Relaxed point defects in GeZn2Te4 (I-4)

Each is one defect in a periodic cell, named by the atoms that it adds and removes. Nearby atoms may have rearranged, and its site needn't be the most stable one. Unless it was free, the lattice is the bulk crystal's, which may come from another functional.

Te in place of one Zn atom (Ge8Te33Zn15, charge +1, atomic moments summing to 0.6 μB), relaxed in r2SCAN+rVV10:
56
Lattice="-11.8187 0 0 0 -11.8187 0 -5.9093 -5.9093 11.8658" pbc="T T T"
Te -9.99 -10.737 1.421
Te -4.331 -10.493 1.582
Te -7.462 -7.235 1.569
Te -1.681 -7.153 1.578
Te -10.272 -4.586 1.591
Te -4.297 -4.585 1.581
Te -7.437 -1.385 1.586
Te -1.563 -1.332 1.57
Zn -5.907 -8.875 2.934
Zn -11.823 -2.953 2.953
Zn -5.875 -2.996 2.983
Te -11.486 -9.205 3.328
Te -10.235 -13.208 4.348
Te -7.565 -10.37 4.334
Te -4.307 -7.319 4.333
Te -13.477 -4.469 4.343
Te -4.371 -13.199 4.386
Te -9.967 -6.941 4.378
Te -7.515 -4.501 4.369
Te -13.795 -10.738 4.456
Zn -5.882 -5.921 5.949
Zn -11.854 -5.828 5.94
Ge -8.878 -14.746 5.957
Ge -2.979 -14.748 5.977
Zn -11.88 -11.891 5.971
Zn -5.981 -11.772 5.965
Ge -3.03 -8.892 5.971
Ge -8.818 -8.743 5.956
Te -10.483 -10.142 7.431
Te -13.165 -7.562 7.478
Te -4.547 -4.292 7.545
Te -13.221 -13.49 7.627
Te -7.301 -13.431 7.559
Te -4.583 -10.195 7.599
Te -7.221 -7.514 7.606
Te -10.437 -4.268 7.559
Zn -8.917 -11.765 8.818
Zn -14.76 -5.933 8.83
Zn -14.798 -11.818 8.925
Zn -8.846 -5.891 8.904
Te -13.151 -16.18 10.22
Te -10.499 -13.343 10.231
Te -13.165 -10.233 10.249
Te -7.29 -10.23 10.219
Te -16.374 -7.511 10.224
Te -10.482 -7.459 10.244
Te -7.254 -16.116 10.267
Te -16.436 -13.372 10.294
Zn -14.718 -14.719 11.787
Ge -11.812 -11.79 11.842
Zn -8.869 -8.851 11.828
Ge -11.814 -5.906 11.849
Ge -5.931 -5.945 11.781
Zn -8.897 -14.748 11.85
Ge -5.978 -11.785 11.855
Zn -14.774 -8.889 11.862

Zn in place of one Te atom (Ge8Te31Zn17, charge +2), relaxed in r2SCAN+rVV10:
56
Lattice="-11.8187 0 0 0 -11.8187 0 -5.9093 -5.9093 11.8658" pbc="T T T"
Ge -5.925 -11.802 0.047
Ge -11.815 -5.86 0.014
Zn -8.841 -3.004 0.028
Zn -10.615 -9.973 1.151
Te -1.521 -7.347 1.536
Te -4.313 -10.507 1.632
Te -10.224 -4.604 1.648
Te -4.328 -4.559 1.615
Te -7.56 -1.286 1.605
Te -1.573 -1.345 1.608
Te -7.445 -7.203 1.657
Zn -5.926 -2.895 2.949
Zn -5.893 -8.893 2.97
Zn -11.835 -2.982 2.954
Zn -11.818 -8.703 3.155
Te -10.244 -13.215 4.336
Te -13.374 -10.427 4.308
Te -7.567 -10.435 4.303
Te -4.305 -7.291 4.329
Te -10.091 -7.242 4.35
Te -13.461 -4.535 4.32
Te -4.293 -13.186 4.352
Te -7.494 -4.481 4.362
Ge -8.865 -14.752 5.939
Zn -5.954 -11.811 5.912
Ge -14.753 -8.838 5.919
Zn -11.822 -5.903 5.895
Ge -2.962 -2.965 5.938
Zn -11.81 -11.836 5.959
Ge -8.847 -8.892 5.958
Zn -5.906 -5.925 5.958
Te -13.184 -13.472 7.54
Te -7.272 -13.443 7.545
Te -10.445 -10.196 7.548
Te -4.51 -10.173 7.516
Te -13.149 -7.544 7.518
Te -10.458 -4.288 7.519
Te -4.542 -4.282 7.547
Te -7.265 -7.565 7.556
Zn -14.756 -11.828 8.839
Zn -14.804 -5.962 8.813
Zn -8.922 -5.973 8.823
Zn -8.87 -11.839 8.866
Te -7.28 -16.26 10.241
Te -13.291 -16.201 10.338
Te -16.427 -13.369 10.273
Te -10.486 -13.408 10.27
Te -13.173 -10.283 10.268
Te -7.28 -10.243 10.274
Te -16.367 -7.527 10.278
Te -10.536 -7.457 10.282
Zn -8.881 -14.862 11.809
Zn -14.65 -14.537 11.795
Zn -8.896 -8.856 11.846
Ge -5.921 -5.975 11.845
Ge -11.792 -11.808 11.858

Zn in place of one Te atom (Ge8Te31Zn17, charge -2), relaxed in r2SCAN+rVV10:
56
Lattice="-11.8187 0 0 0 -11.8187 0 -5.9093 -5.9093 11.8658" pbc="T T T"
Ge -5.968 -11.746 0.013
Ge -5.912 -6.017 0.023
Ge -11.658 -0.169 0.05
Zn -9.337 -8.908 0.601
Te -1.73 -1.401 1.422
Te -4.333 -10.461 1.617
Te -1.453 -7.32 1.564
Te -4.368 -4.628 1.604
Te -10.272 -4.514 1.611
Te -7.51 -1.338 1.572
Te -7.509 -7.215 1.694
Zn -10.403 -10.904 1.867
Zn -11.326 -8.748 2.684
Zn -11.894 -2.795 2.849
Zn -5.872 -8.795 2.985
Zn -5.906 -2.941 2.99
Te -10.377 -12.722 3.847
Te -13.28 -10.166 4.198
Te -4.22 -13.179 4.286
Te -7.444 -10.414 4.344
Te -13.31 -4.483 4.328
Te -10.09 -7.202 4.4
Te -4.309 -7.199 4.374
Te -7.55 -4.352 4.414
Zn -11.854 -11.717 5.778
Ge -9.086 -14.509 5.926
Zn -5.885 -11.898 5.937
Ge -8.818 -8.875 5.94
Ge -14.729 -8.785 5.896
Zn -5.979 -5.825 5.942
Ge -14.727 -2.962 5.897
Zn -11.756 -5.867 6.006
Te -13.086 -13.44 7.425
Te -4.417 -10.298 7.451
Te -10.426 -10.23 7.501
Te -7.221 -7.581 7.54
Te -4.491 -4.255 7.537
Te -7.206 -13.46 7.582
Te -13.177 -7.489 7.552
Te -10.411 -4.4 7.671
Zn -8.849 -11.902 8.843
Zn -14.722 -11.947 8.878
Zn -8.842 -6.019 8.928
Zn -14.793 -5.915 8.952
Te -16.382 -7.643 10.148
Te -7.342 -10.252 10.222
Te -7.174 -16.341 10.286
Te -10.455 -13.477 10.279
Te -13.14 -10.367 10.269
Te -10.626 -7.469 10.258
Te -16.382 -13.412 10.39
Te -13.558 -16.084 10.618
Zn -8.745 -14.865 11.813
Ge -5.937 -11.742 11.839
Zn -14.747 -8.905 11.807
Zn -9.013 -8.935 11.789

Zn in place of one Te atom (Ge8Te31Zn17, charge +1, atomic moments summing to 0.6 μB), relaxed in r2SCAN+rVV10:
56
Lattice="-11.8187 0 0 0 -11.8187 0 -5.9093 -5.9093 11.8658" pbc="T T T"
Ge -5.928 -11.807 0.04
Ge -0.007 -5.867 0.007
Zn -8.866 -2.988 0.002
Ge -11.762 -0.045 0.008
Zn -10.542 -10.031 1.205
Te -1.539 -7.32 1.55
Te -4.318 -10.509 1.625
Te -10.234 -4.601 1.632
Te -4.331 -4.548 1.61
Te -1.571 -1.352 1.585
Te -7.562 -1.293 1.595
Te -7.428 -7.186 1.664
Zn -11.855 -2.987 2.944
Zn -5.921 -2.889 2.95
Zn -5.897 -8.899 2.973
Zn -11.768 -8.702 3.097
Te -10.257 -13.23 4.331
Te -4.285 -13.178 4.342
Te -13.35 -10.402 4.287
Te -7.585 -10.432 4.291
Te -4.31 -7.304 4.337
Te -13.471 -4.539 4.324
Te -10.111 -7.224 4.374
Te -7.495 -4.468 4.361
Ge -8.87 -14.75 5.944
Zn -11.82 -11.835 5.949
Zn -5.961 -11.813 5.895
Ge -14.745 -8.848 5.915
Zn -11.84 -5.897 5.913
Ge -2.967 -2.964 5.936
Ge -8.848 -8.882 5.954
Zn -5.911 -5.921 5.957
Te -13.193 -13.466 7.537
Te -7.271 -13.443 7.54
Te -10.449 -10.199 7.534
Te -4.512 -10.204 7.488
Te -13.157 -7.55 7.529
Te -10.459 -4.294 7.524
Te -4.538 -4.29 7.548
Te -7.27 -7.563 7.555
Zn -14.801 -5.965 8.85
Zn -8.909 -5.957 8.843
Zn -14.767 -11.829 8.854
Zn -8.875 -11.842 8.866
Te -7.275 -16.269 10.244
Te -16.387 -7.545 10.241
Te -16.424 -13.373 10.277
Te -10.481 -13.403 10.279
Te -13.175 -10.281 10.269
Te -7.286 -10.255 10.257
Te -10.537 -7.461 10.278
Te -13.302 -16.189 10.363
Zn -8.858 -14.862 11.813
Zn -8.882 -8.852 11.848
Zn -14.675 -14.535 11.853
Ge -11.787 -11.801 11.864

Zn in place of one Ge atom (Ge7Te32Zn17, charge -2), relaxed in r2SCAN+rVV10:
56
Lattice="-11.8187 0 0 0 -11.8187 0 -5.9093 -5.9093 11.8658" pbc="T T T"
Ge -5.907 -11.81 0.007
Zn -0.007 -11.819 0.012
Zn -8.896 -8.911 0.034
Ge -0.004 -5.904 0.004
Zn -2.937 -2.911 0.038
Te -10.23 -10.479 1.6
Te -4.321 -10.493 1.618
Te -7.48 -7.245 1.581
Te -1.573 -7.248 1.596
Te -10.241 -4.582 1.606
Te -4.336 -4.588 1.594
Te -7.49 -1.336 1.588
Te -1.596 -1.349 1.598
Zn -11.749 -8.869 2.903
Zn -5.922 -8.876 2.938
Zn -11.882 -2.945 2.895
Zn -5.904 -2.947 2.935
Te -10.224 -13.213 4.288
Te -4.321 -13.2 4.347
Te -13.424 -10.395 4.31
Te -10.209 -7.274 4.349
Te -4.32 -7.308 4.343
Te -13.449 -4.519 4.346
Te -7.524 -10.423 4.353
Te -7.515 -4.498 4.351
Ge -2.97 -14.771 5.938
Ge -8.881 -14.747 5.932
Zn -11.813 -11.814 5.893
Zn -5.922 -11.817 5.938
Ge -14.761 -8.859 5.94
Ge -8.852 -8.842 5.941
Zn -11.827 -5.901 5.93
Zn -5.914 -5.913 5.962
Te -13.192 -13.428 7.524
Te -7.272 -13.446 7.535
Te -10.424 -10.214 7.521
Te -4.521 -10.215 7.517
Te -13.165 -7.542 7.532
Te -10.436 -4.3 7.518
Te -7.282 -7.535 7.577
Te -4.514 -4.302 7.559
Zn -14.775 -11.817 8.898
Zn -8.846 -11.831 8.896
Zn -14.775 -5.967 8.933
Zn -8.844 -5.866 8.939
Te -13.162 -16.16 10.27
Te -7.266 -16.162 10.272
Te -16.396 -13.38 10.269
Te -10.469 -13.375 10.29
Te -13.175 -10.253 10.282
Te -7.266 -10.247 10.275
Te -16.384 -7.465 10.262
Te -10.499 -7.47 10.266
Zn -8.821 -14.818 11.828
Zn -14.828 -8.836 11.819
Ge -11.822 -11.814 11.862

Ge in place of one Te atom (Ge9Te31Zn16, charge -2), relaxed in r2SCAN+rVV10:
56
Lattice="-11.8187 0 0 0 -11.8187 0 -5.9093 -5.9093 11.8658" pbc="T T T"
Ge -5.942 -5.978 0.038
Ge -11.769 -5.945 -0.001
Ge -11.798 -11.773 0.162
Zn -8.877 -9.272 0.342
Te -1.728 -1.396 1.477
Te -4.301 -10.47 1.601
Te -7.516 -7.318 1.628
Te -1.552 -7.242 1.594
Te -4.367 -4.632 1.632
Te -10.237 -4.54 1.611
Te -7.44 -1.314 1.551
Ge -10.439 -10.547 1.794
Zn -11.795 -2.752 2.823
Zn -11.821 -8.939 2.934
Zn -5.826 -8.785 2.978
Zn -5.942 -2.973 2.972
Te -10.24 -12.628 3.72
Te -4.307 -13.209 4.333
Te -13.274 -4.413 4.324
Te -7.406 -10.37 4.373
Te -13.555 -10.312 4.359
Te -10.25 -7.312 4.355
Te -4.275 -7.209 4.402
Te -7.588 -4.426 4.371
Zn -11.793 -11.742 5.712
Ge -9.122 -14.526 5.797
Ge -8.839 -8.841 5.929
Zn -5.97 -5.816 5.92
Ge -14.729 -2.941 5.906
Zn -5.909 -11.876 6.002
Ge -3.037 -8.834 6.027
Zn -11.785 -5.885 6.009
Te -13.087 -13.412 7.418
Te -7.293 -13.52 7.518
Te -10.407 -10.253 7.472
Te -7.232 -7.547 7.532
Te -4.476 -4.264 7.531
Te -4.528 -10.286 7.623
Te -13.214 -7.534 7.573
Te -10.375 -4.349 7.584
Zn -8.821 -11.887 8.844
Zn -14.726 -11.941 8.914
Zn -8.828 -5.958 8.908
Zn -14.781 -5.918 8.949
Te -10.501 -7.53 10.227
Te -7.241 -16.221 10.29
Te -13.193 -16.146 10.319
Te -10.478 -13.393 10.273
Te -13.16 -10.311 10.287
Te -7.253 -10.315 10.259
Te -16.427 -7.445 10.319
Te -16.286 -13.508 10.409
Zn -8.814 -14.779 11.842
Zn -8.926 -8.988 11.809
Zn -14.767 -8.857 11.838
Ge -11.762 -5.906 11.827

Ge in place of one Zn atom (Ge9Te32Zn15, charge +2), relaxed in r2SCAN+rVV10:
56
Lattice="-11.8187 0 0 0 -11.8187 0 -5.9093 -5.9093 11.8658" pbc="T T T"
Ge -5.914 -5.903 0.004
Te -10.187 -10.534 1.643
Te -4.341 -10.516 1.618
Te -7.475 -7.238 1.608
Te -1.608 -7.221 1.611
Te -10.22 -4.58 1.624
Te -4.311 -4.581 1.592
Te -7.509 -1.33 1.574
Te -1.581 -1.348 1.604
Ge -11.804 -8.861 2.925
Zn -5.911 -8.874 2.949
Zn -11.815 -2.959 2.962
Zn -5.905 -2.946 2.97
Te -10.201 -13.225 4.339
Te -13.427 -10.416 4.316
Te -7.522 -10.437 4.339
Te -10.219 -7.292 4.334
Te -4.319 -7.285 4.318
Te -13.461 -4.494 4.334
Te -7.538 -4.517 4.345
Te -4.294 -13.187 4.351
Zn -5.907 -5.899 5.937
Ge -14.777 -14.758 5.952
Ge -8.861 -14.771 5.952
Zn -11.766 -11.849 5.951
Zn -5.925 -11.842 5.952
Ge -8.833 -8.907 5.965
Ge -2.986 -8.802 5.95
Zn -11.893 -5.869 5.956
Te -13.184 -13.432 7.537
Te -10.452 -10.186 7.543
Te -4.517 -10.205 7.516
Te -13.175 -7.557 7.55
Te -7.28 -7.535 7.543
Te -10.436 -4.308 7.522
Te -4.53 -4.284 7.535
Te -7.28 -13.465 7.562
Zn -14.771 -11.825 8.896
Zn -8.873 -11.836 8.873
Zn -14.781 -5.919 8.87
Zn -8.86 -5.906 8.901
Te -13.197 -16.161 10.263
Te -7.241 -16.142 10.274
Te -16.413 -13.382 10.283
Te -10.487 -13.379 10.28
Te -13.159 -10.26 10.259
Te -7.273 -10.257 10.256
Te -16.4 -7.468 10.271
Te -10.5 -7.454 10.262
Zn -8.918 -14.833 11.845
Zn -14.777 -8.888 11.844
Zn -8.872 -8.848 11.842
Ge -11.835 -17.709 11.857
Zn -14.743 -14.726 11.853
Ge -17.694 -11.761 11.853
Ge -5.949 -5.937 11.856

Ge in place of one Zn atom (Ge9Te32Zn15, charge +1, atomic moments summing to 0.6 μB), relaxed in r2SCAN+rVV10:
56
Lattice="-11.8187 0 0 0 -11.8187 0 -5.9093 -5.9093 11.8658" pbc="T T T"
Ge -5.922 -11.812 0.002
Ge -5.908 -5.895 0.009
Te -10.152 -10.584 1.546
Te -4.332 -10.508 1.611
Te -7.476 -7.253 1.589
Te -1.644 -7.191 1.574
Te -10.231 -4.584 1.615
Te -4.319 -4.579 1.612
Te -7.491 -1.341 1.591
Te -1.564 -1.342 1.59
Ge -11.79 -8.87 2.957
Zn -5.909 -8.874 2.951
Zn -11.818 -2.96 2.96
Zn -5.899 -2.947 2.97
Te -10.215 -13.213 4.341
Te -4.31 -13.191 4.347
Te -7.537 -10.419 4.341
Te -4.314 -7.298 4.334
Te -13.453 -4.497 4.347
Te -7.528 -4.495 4.348
Te -13.518 -10.486 4.375
Te -10.139 -7.189 4.374
Ge -2.961 -14.752 5.949
Zn -5.927 -11.824 5.948
Zn -5.914 -5.905 5.936
Ge -8.873 -14.764 5.952
Zn -11.804 -11.847 5.955
Ge -8.84 -8.854 5.956
Ge -2.994 -8.841 5.962
Zn -11.854 -5.866 5.963
Te -10.442 -10.191 7.52
Te -4.546 -10.199 7.549
Te -13.18 -7.551 7.536
Te -4.529 -4.291 7.527
Te -7.281 -13.457 7.551
Te -13.191 -13.45 7.558
Te -7.264 -7.535 7.557
Te -10.441 -4.276 7.553
Zn -14.775 -11.819 8.891
Zn -8.875 -11.832 8.873
Zn -14.78 -5.925 8.871
Zn -8.86 -5.907 8.889
Te -13.168 -16.173 10.246
Te -16.396 -7.507 10.239
Te -7.245 -16.161 10.268
Te -16.409 -13.37 10.28
Te -10.495 -13.374 10.274
Te -13.163 -10.259 10.265
Te -7.283 -10.251 10.26
Te -10.487 -7.455 10.268
Zn -14.746 -14.752 11.827
Zn -8.899 -14.816 11.846
Ge -5.915 -5.95 11.83
Ge -5.906 -11.779 11.86
Zn -14.772 -8.878 11.856
Zn -8.878 -8.856 11.859
